Relaxed surfaces of Gd3ScO (Pm-3m)

Miller indices refer to the conventional cell with roughly a = 4.9 Å. A slab's termination, or an adsorbate's site, needn't be the most stable one. Unless it was free, the lattice is the bulk crystal's, which may come from another functional.

A (100) slab (12 Gd, 4 O and 4 Sc atoms, net moment 0.4 μB), relaxed in r2SCAN with the first 10 atoms held:
20
Lattice="4.9061 0 0 0 4.9061 0 0 0 32.7644" pbc="T T F"
Gd 0 2.453 12.64
O 2.453 2.453 12.698
Gd 2.453 0 12.756
Sc 0 0 15.174
Gd 2.453 2.453 15.174
Gd 0 2.453 17.591
O 2.453 2.453 17.649
Gd 2.453 0 17.707
Sc 0 0 20.124
Gd 2.453 2.453 20.124
Gd 0 2.453 7.662
O 2.453 2.453 7.715
Gd 2.453 0 7.858
Sc 0 0 10.161
Gd 2.453 2.453 10.216
Gd 0 2.453 22.526
O 2.453 2.453 22.596
Gd 2.453 0 22.7
Sc 0 0 24.972
Gd 2.453 2.453 24.954

A (111) slab (24 Gd, 8 O and 8 Sc atoms, net moment 4 μB), relaxed in r2SCAN:
40
Lattice="6.9383 0 0 0 12.0899 0 0 0 26.7439" pbc="T T F"
Gd 1.649 5.078 9.017
Gd 0.021 2.221 9.149
Gd 1.864 11.074 9.134
Sc 3.465 2.101 9.241
Gd 5.169 5.065 9.173
Gd 3.514 8.04 9.217
Sc 6.908 8.06 9.213
Gd 5.117 11.009 9.163
O 0.008 0.048 9.323
O 0.033 4.157 10.547
O 3.479 10.081 10.571
Sc 0.018 0.072 11.623
Gd 5.22 3.039 11.945
Sc 3.474 6.085 11.881
Gd 6.906 6.125 11.937
Gd 1.71 9.074 11.934
Gd 3.441 0.054 11.959
Gd 1.779 3.158 11.963
Gd 5.197 9.162 12.046
O 3.467 2.079 13.369
O 6.936 8.164 13.375
Gd 1.727 1.081 14.698
Gd 5.18 1.17 14.81
Gd 3.437 4.118 14.807
Gd 5.248 7.086 14.781
Gd 1.751 7.204 14.799
Gd 6.91 10.19 14.785
Sc 0.005 4.158 14.863
Sc 3.487 10.172 15.121
O 0.01 0.163 16.173
O 3.502 6.087 16.197
O 3.477 10.196 17.421
Gd 0.045 2.204 17.527
Sc 3.439 2.183 17.531
Sc 6.935 8.142 17.503
Gd 1.7 5.178 17.571
Gd 3.491 8.022 17.595
Gd 1.648 11.325 17.581
Gd 5.333 11.259 17.61
Gd 5.118 5.165 17.727

A (221) slab (24 Gd, 8 O and 8 Sc atoms, net moment 2.8 μB), relaxed in r2SCAN with the first 13 atoms held:
40
Lattice="6.9383 0 0 3.4691 10.491 0 0 0 28.495" pbc="T T F"
O 3.469 0.042 12.62
Gd 5.204 5.232 12.601
Gd 8.673 5.342 12.639
Gd 3.469 2.378 13.439
Sc 6.938 2.378 13.439
Gd 5.204 9.904 14.238
O 3.469 4.714 14.257
Gd 8.673 10.014 14.276
Gd 3.469 7.05 15.076
Sc 6.938 7.05 15.076
Gd 1.735 4.085 15.875
Gd 5.204 4.195 15.913
O 3.469 9.385 15.894
Gd 5.323 1.991 7.848
Gd 1.741 1.931 7.886
Gd 3.524 9.472 8.515
Sc 6.94 9.484 8.536
Gd 8.568 6.232 9.224
O 6.932 1.266 9.346
Gd 5.221 6.343 9.28
Sc 3.496 3.502 10.199
Gd 6.905 3.483 10.372
Gd 5.169 0.525 10.947
O 6.959 5.871 10.902
Gd 1.731 0.659 11.036
Sc 3.456 8.132 11.628
Gd 6.907 8.184 11.713
Gd 6.914 1.226 16.716
Sc 3.486 1.238 17.032
Gd 8.713 8.726 17.464
Gd 5.178 8.784 17.476
O 6.954 3.612 17.578
Sc 3.47 5.847 18.307
Gd 6.961 5.96 18.504
O 6.969 8.165 18.893
Gd 5.326 2.881 19.15
Gd 1.685 2.987 19.135
O 3.477 1.738 19.215
Sc 3.512 10.479 19.809
Gd 6.907 10.152 19.955

A (221) slab (24 Gd, 8 O and 8 Sc atoms, net moment 0.1 μB), relaxed in r2SCAN with the first 15 atoms held:
40
Lattice="6.9383 0 0 3.4691 10.491 0 0 0 27.6765" pbc="T T F"
Sc 3.469 3.525 11.802
Gd 6.938 3.525 11.802
Gd 5.204 0.561 12.601
Gd 1.735 0.67 12.639
O 6.938 5.861 12.62
Sc 3.469 8.197 13.439
Gd 6.938 8.197 13.439
Gd 5.204 5.232 14.238
O 3.469 0.042 14.257
Gd 8.673 5.342 14.276
Gd 3.469 2.378 15.076
Sc 6.938 2.378 15.076
O 3.469 4.714 15.894
Gd 5.204 9.904 15.875
Gd 8.673 10.014 15.913
Gd 5.194 7.767 7.894
Gd 8.781 7.884 7.871
O 3.479 2.614 8.418
Gd 3.51 4.803 8.468
Sc 6.95 4.945 8.568
Gd 1.732 1.619 9.213
Gd 5.26 1.681 9.249
O 3.493 7.119 9.339
Sc 6.977 9.276 10.23
Gd 3.469 9.289 10.404
O 6.959 1.185 10.905
Gd 8.661 6.341 10.946
Gd 5.206 6.475 11.053
Gd 3.452 7.042 16.726
Sc 6.944 7.043 16.897
Gd 1.788 4.061 17.478
Gd 5.181 4.172 17.511
O 3.486 9.398 17.561
Sc 3.45 1.123 18.325
Gd 6.95 1.282 18.471
O 6.956 3.53 18.911
Gd 8.765 8.698 19.154
Gd 5.136 8.88 19.175
Sc 3.575 5.923 19.836
Gd 6.969 5.477 19.979

A (111) slab (24 Gd, 8 O and 8 Sc atoms), relaxed in r2SCAN with the first 20 atoms held:
40
Lattice="6.9383 0 0 0 12.0899 0 0 0 25.3567" pbc="T T F"
O 0 0.036 10.531
O 3.469 6.081 10.531
Gd 1.735 5.038 11.918
Gd 5.204 11.083 11.918
Gd 0 2.063 11.951
Sc 3.469 2.063 11.951
Gd 5.204 5.133 11.985
Sc 0 8.108 11.951
Gd 3.469 8.108 11.951
Gd 1.735 11.178 11.985
O 0 4.09 13.372
O 3.469 10.135 13.372
Sc 0 0.072 14.792
Gd 3.469 0.072 14.792
Gd 5.204 3.047 14.759
Gd 1.735 3.142 14.826
Gd 0 6.117 14.792
Sc 3.469 6.117 14.792
Gd 1.735 9.092 14.759
Gd 5.204 9.187 14.826
O 3.494 2.004 8.375
O 0.025 8.049 8.375
Gd 1.723 0.964 9.059
Gd 5.278 1.007 9.076
Gd 3.486 4.066 9.095
Gd 5.192 7.009 9.059
Gd 1.809 7.052 9.076
Gd 0.017 10.111 9.095
Sc 0.027 4.041 9.281
Sc 3.496 10.086 9.281
O 3.487 2.082 16.207
O 0.018 8.127 16.207
Gd 3.468 4.126 17.528
Gd -0.001 10.171 17.528
Gd 1.767 1.1 17.576
Sc 6.915 4.13 17.568
Gd 5.237 7.144 17.576
Sc 3.446 10.174 17.568
Gd 5.123 1.2 17.692
Gd 1.654 7.245 17.692

A (110) slab (18 Gd, 6 O and 6 Sc atoms), relaxed in r2SCAN:
30
Lattice="6.9383 0 0 0 9.9008 0 0 0 25.7874" pbc="T T F"
Gd 3.388 5.063 7.646
Sc 6.896 4.984 7.873
O 3.419 3.408 9.019
Gd 1.648 2.195 9.424
Gd 1.667 7.517 9.417
Gd 5.269 7.637 9.389
Gd 5.274 2.305 9.475
Sc 3.455 4.72 10.855
Gd 6.909 4.861 11.069
O 6.912 7.337 11.15
O 0.003 2.274 11.152
Sc 3.46 9.793 11.257
Gd 6.937 9.757 11.469
Gd 5.23 2.329 12.929
Gd 1.745 2.408 12.877
Gd 5.178 7.28 12.864
Gd 1.725 7.357 12.914
Gd 3.471 4.807 14.323
Sc 0.007 4.844 14.535
O 3.495 2.387 14.643
O 3.465 7.225 14.641
Gd 3.496 9.812 14.723
Sc 0.013 9.671 14.937
Gd 5.132 7.257 16.317
Gd 1.799 2.565 16.373
Gd 5.136 2.689 16.404
Gd 1.819 7.146 16.368
O 0.047 8.36 16.771
Sc 3.507 0.033 17.919
Gd 0.078 0.114 18.145

A (311) slab (42 Gd, 14 O and 14 Sc atoms), relaxed in r2SCAN with the first 30 atoms held:
70
Lattice="12.0899 0 0 4.1263 13.3146 0 0 0 26.5006" pbc="T T F"
O 8.072 4.828 11.408
O 10.135 11.485 11.408
Gd 11.106 0.315 12.131
Gd 6.045 3.616 12.149
Sc 12.09 3.616 12.149
Gd 13.169 6.973 12.131
Gd 8.108 10.273 12.149
Sc 14.153 10.273 12.149
Gd 4.966 0.259 12.166
Gd 7.029 6.916 12.166
O 4.018 2.403 12.889
O 6.081 9.06 12.889
Gd 1.991 1.191 13.629
Sc 8.036 1.191 13.629
Gd 2.975 4.491 13.646
Gd 9.115 4.548 13.612
Gd 4.054 7.848 13.629
Sc 10.099 7.848 13.629
Gd 5.038 11.148 13.646
Gd 11.178 11.205 13.612
O 14.117 6.636 14.369
O 16.18 13.293 14.369
Gd 5.061 2.123 15.092
Gd 11.011 2.066 15.127
Sc 6.045 5.423 15.11
Gd 12.09 5.423 15.11
Gd 13.074 8.724 15.127
Gd 7.124 8.78 15.092
Sc 8.108 12.081 15.11
Gd 14.153 12.081 15.11
Gd 8.972 0.919 7.846
Gd 11.035 7.576 7.846
Sc 10.065 4.222 7.867
Sc 12.128 10.879 7.867
Gd 13.053 5.191 9.092
Gd 15.116 11.849 9.092
Gd 11.938 1.838 9.165
Gd 14.001 8.495 9.165
Sc 6.051 1.799 9.266
Gd 7.17 5.154 9.274
Sc 8.114 8.457 9.266
Gd 9.233 11.811 9.274
O 10.03 0.569 9.925
O 12.093 7.226 9.925
Gd 3.123 2.689 10.736
Gd 8.968 2.671 10.706
Sc 4.052 6.008 10.653
Gd 10.118 5.994 10.687
Gd 5.186 9.346 10.736
Gd 11.032 9.329 10.706
Sc 6.115 12.665 10.653
Gd 12.181 12.651 10.687
O 10.075 4.241 15.798
O 12.138 10.899 15.798
Gd 8.074 2.935 16.45
Gd 10.137 9.592 16.45
Sc 2.158 2.915 16.511
Sc 4.221 9.572 16.511
Gd 9.066 6.252 16.615
Gd 3.068 6.384 16.593
Gd 11.129 12.909 16.615
Gd 5.131 13.042 16.593
O 6.199 1.704 17.348
O 8.263 8.361 17.348
O 4.616 5.801 18.044
O 6.679 12.458 18.044
Gd 4.134 0.623 18.059
Gd 5.272 3.751 18.086
Gd 6.198 7.28 18.059
Gd 7.335 10.408 18.086

A (310) slab (42 Gd, 14 O and 14 Sc atoms), relaxed in r2SCAN:
70
Lattice="9.9008 0 0 0 15.5144 0 0 0 26.2401" pbc="T T F"
Gd 4.24 14.189 7.608
Sc 4.136 5.755 7.804
Gd 6.71 11.256 8.346
Gd 1.647 11.298 8.4
Gd 1.484 3.723 8.639
Gd 6.566 3.807 8.63
O 2.775 13.176 8.764
O 1.564 9.163 9.21
O 6.567 9.233 9.215
Gd 4.063 9.131 9.292
Sc 4.113 1.544 9.358
Sc 9.012 1.451 9.403
Gd 9.061 9.173 9.395
Gd 1.686 6.909 9.911
Gd 6.581 6.961 9.957
Gd 1.631 14.713 10.101
Gd 6.527 14.7 10.1
Sc 4.012 12.422 10.447
Sc 9.07 12.306 10.701
O 1.565 4.598 10.751
Gd 4.081 4.585 10.82
O 6.574 4.644 10.793
Gd 9.016 4.596 10.914
Gd 6.638 2.258 11.629
Gd 1.546 10.038 11.577
Gd 6.445 10.085 11.557
Gd 1.649 2.261 11.657
Sc 4.076 7.722 12.33
Sc 9.024 7.741 12.365
O 1.583 15.416 12.4
O 6.558 15.394 12.41
Gd 9.025 15.433 12.387
Gd 4.088 15.475 12.415
Gd 1.551 5.389 13.136
Gd 6.498 5.382 13.149
Gd 1.647 13.15 13.133
Gd 6.596 13.136 13.151
Sc 4.073 3.029 13.921
Gd 9.039 10.811 13.868
O 1.607 10.891 13.874
Gd 4.074 10.852 13.899
O 6.533 10.869 13.884
Sc 9.027 3.048 13.956
Gd 6.6 8.511 14.628
Gd 1.495 0.685 14.727
Gd 6.496 0.732 14.708
Gd 1.688 8.513 14.656
Gd 4.066 6.176 15.374
O 1.624 6.126 15.493
O 6.516 6.174 15.535
Gd 9.032 6.184 15.46
Sc 4.12 13.98 15.582
Sc 8.963 13.862 15.838
Gd 1.577 11.584 16.183
Gd 6.581 11.572 16.183
Gd 1.631 3.809 16.327
Gd 6.638 3.861 16.373
Gd 4.111 1.597 16.891
Sc 9.064 9.228 16.924
Sc 4.061 9.321 16.882
Gd 9.014 1.639 16.992
O 1.617 1.537 17.07
O 6.515 1.607 17.075
O 7.728 13.109 17.519
Gd 6.442 7.046 17.645
Gd 1.61 6.964 17.655
Gd 1.759 15.028 17.939
Gd 6.599 14.986 17.884
Sc 9.085 5.011 18.48
Gd 9.191 12.095 18.676

A (211) slab (36 Gd, 12 O and 12 Sc atoms), relaxed in r2SCAN with the first 20 atoms held:
60
Lattice="11.0497 0 0 -2.1783 10.7519 0 0 0 26.4124" pbc="T T F"
Gd 1.168 1.356 11.702
Gd 3.438 4.054 11.725
Gd 5.604 6.732 11.702
Gd 7.874 9.43 11.725
O 3.386 1.805 12.705
Gd 8.859 1.795 12.681
Sc 0.079 4.493 12.705
Gd 2.245 7.171 12.681
O 7.822 7.181 12.705
Sc 4.515 9.869 12.705
Gd 5.604 2.255 13.708
Gd 7.874 4.953 13.731
Gd -1.01 7.631 13.708
Gd 1.26 10.329 13.731
Sc 0.079 0.016 14.711
Gd 2.245 2.693 14.687
O 7.822 2.704 14.711
Sc 4.515 5.392 14.711
O 1.208 8.08 14.711
Gd 6.681 8.069 14.687
Gd 5.623 2.088 7.794
Gd 7.876 4.875 7.822
Gd -0.991 7.464 7.794
Gd 1.262 10.251 7.822
Gd 10.95 0.071 8.641
Gd 4.336 5.447 8.641
Sc 2.376 2.584 8.695
O -0.997 5.338 8.705
Sc 6.812 7.96 8.695
O 3.438 10.714 8.705
Gd 10.092 3.187 9.746
Gd 3.478 8.563 9.746
Gd 7.75 0.446 9.773
Gd 1.136 5.822 9.773
O 10.03 0.885 10.629
Sc 6.68 3.585 10.595
O 3.416 6.261 10.629
Sc 0.066 8.961 10.595
Gd 4.381 0.873 10.714
Gd 8.817 6.249 10.714
Gd 10.051 3.181 15.691
Gd 3.437 8.557 15.691
Gd 7.96 0.487 15.754
Gd 1.346 5.863 15.754
Sc 4.522 0.896 16.631
Sc 8.958 6.272 16.631
Gd 6.757 3.543 16.713
Gd 0.143 8.919 16.713
O 1.168 3.618 16.76
O 5.604 8.994 16.76
Gd 1.197 1.404 17.815
Gd 3.381 3.995 17.812
Gd 5.633 6.78 17.815
Gd 7.816 9.371 17.812
O 5.42 4.647 18.049
O -1.194 10.023 18.049
Gd 0.033 4.534 18.529
Gd 4.469 9.91 18.529
Sc 8.929 1.838 18.582
Sc 2.315 7.214 18.582

A (311) slab (42 Gd, 14 O and 14 Sc atoms), relaxed in r2SCAN with the first 30 atoms held:
70
Lattice="12.0899 0 0 4.1263 13.3146 0 0 0 25.0202" pbc="T T F"
O 8.072 4.828 10.651
O 10.135 11.485 10.651
Gd 4.966 0.259 11.408
Gd 11.106 0.315 11.374
Gd 6.045 3.616 11.391
Sc 12.09 3.616 11.391
Gd 7.029 6.916 11.408
Gd 13.169 6.973 11.374
Gd 8.108 10.273 11.391
Sc 14.153 10.273 11.391
O 4.018 2.403 12.131
O 6.081 9.06 12.131
Gd 1.991 1.191 12.872
Sc 8.036 1.191 12.872
Gd 2.975 4.491 12.889
Gd 9.115 4.548 12.854
Gd 4.054 7.848 12.872
Sc 10.099 7.848 12.872
Gd 5.038 11.148 12.889
Gd 11.178 11.205 12.854
O 14.117 6.636 13.612
O 16.18 13.293 13.612
Gd 5.061 2.123 14.335
Gd 7.124 8.78 14.335
Gd 11.011 2.066 14.369
Sc 6.045 5.423 14.352
Gd 12.09 5.423 14.352
Gd 13.074 8.724 14.369
Sc 8.108 12.081 14.352
Gd 14.153 12.081 14.352
Gd 11.912 1.826 8.414
O 1.489 3.191 8.45
Gd 13.005 5.258 8.386
Gd 13.975 8.484 8.414
O 3.552 9.848 8.45
Gd 15.068 11.915 8.386
Sc 6.062 1.785 8.544
Sc 8.125 8.442 8.544
Gd 7.147 5.135 8.597
Gd 9.21 11.792 8.597
O 10.044 0.609 9.174
O 12.107 7.266 9.174
Gd 3.081 2.713 9.914
Gd 10.123 6.057 9.936
Gd 5.144 9.371 9.914
Gd 12.186 12.714 9.936
Gd 8.97 2.636 9.963
Sc 4.027 6.061 9.955
Gd 11.034 9.294 9.963
Sc 6.09 12.718 9.955
O 10.077 4.242 15.172
O 12.14 10.9 15.172
Gd 8.061 2.967 15.798
Gd 3.048 6.373 15.768
Gd 10.124 9.624 15.798
Gd 5.111 13.03 15.768
Sc 1.994 2.976 15.904
Gd 9.044 6.365 15.877
Sc 4.057 9.633 15.904
Gd 11.107 13.022 15.877
O 6.008 1.813 16.584
O 8.071 8.47 16.584
Sc 10.161 0.544 17.176
Gd 3.994 0.621 17.23
Gd 11.053 3.924 17.19
Sc 12.225 7.202 17.176
Gd 6.057 7.279 17.23
Gd 13.116 10.581 17.19
Gd 5.08 3.7 17.356
Gd 7.143 10.357 17.356

A (310) slab (42 Gd, 14 O and 14 Sc atoms), relaxed in r2SCAN with the first 30 atoms held:
70
Lattice="9.9008 0 0 0 15.5144 0 0 0 27.0158" pbc="T T F"
Gd 0 4.654 11.569
O 2.475 4.654 11.569
Gd 4.95 4.654 11.569
O 7.426 4.654 11.569
Sc 0 12.412 11.569
Sc 4.95 12.412 11.569
Gd 2.533 2.327 12.344
Gd 7.484 2.327 12.344
Gd 2.417 10.084 12.344
Gd 7.368 10.084 12.344
Gd 0 0 13.12
O 2.475 0 13.12
Gd 4.95 0 13.12
O 7.426 0 13.12
Sc 0 7.757 13.12
Sc 4.95 7.757 13.12
Gd 2.417 5.43 13.896
Gd 7.368 5.43 13.896
Gd 2.533 13.187 13.896
Gd 7.484 13.187 13.896
Sc 0 3.103 14.671
Sc 4.95 3.103 14.671
Gd 0 10.86 14.671
O 2.475 10.86 14.671
Gd 4.95 10.86 14.671
O 7.426 10.86 14.671
Gd 2.417 0.776 15.447
Gd 7.368 0.776 15.447
Gd 2.533 8.533 15.447
Gd 7.484 8.533 15.447
Gd 2.527 0.333 7.648
Gd 7.477 0.333 7.648
O 2.465 13.794 8.439
O 7.415 13.794 8.439
Gd 0.003 13.814 8.634
Gd 4.953 13.814 8.634
Gd 2.546 11.55 9.246
Gd 7.496 11.55 9.246
Gd 2.426 3.858 9.326
Gd 7.376 3.858 9.326
Sc 0.011 1.474 9.876
Sc 4.961 1.474 9.876
O 2.459 9.272 9.998
O 7.41 9.272 9.998
Gd 0.01 9.322 10.081
Gd 4.96 9.322 10.081
Gd 2.508 7.054 10.811
Gd 7.458 7.054 10.811
Gd 2.403 14.718 10.829
Gd 7.354 14.718 10.829
Gd 0.004 6.238 16.234
O 2.476 6.233 16.217
Gd 4.954 6.238 16.234
O 7.426 6.233 16.217
Sc 4.928 13.904 16.167
Sc 9.878 13.904 16.167
Gd 2.432 11.595 16.891
Gd 7.382 11.595 16.891
Gd 2.55 3.956 17.084
Gd 7.501 3.956 17.084
O 2.12 1.743 17.467
O 7.071 1.743 17.467
Sc 0.016 9.311 17.709
Sc 4.966 9.311 17.709
Gd 0.026 1.564 17.905
Gd 4.977 1.564 17.905
Gd 2.426 7.087 18.426
Gd 7.376 7.087 18.426
Sc 0.006 4.975 19.276
Sc 4.957 4.975 19.276
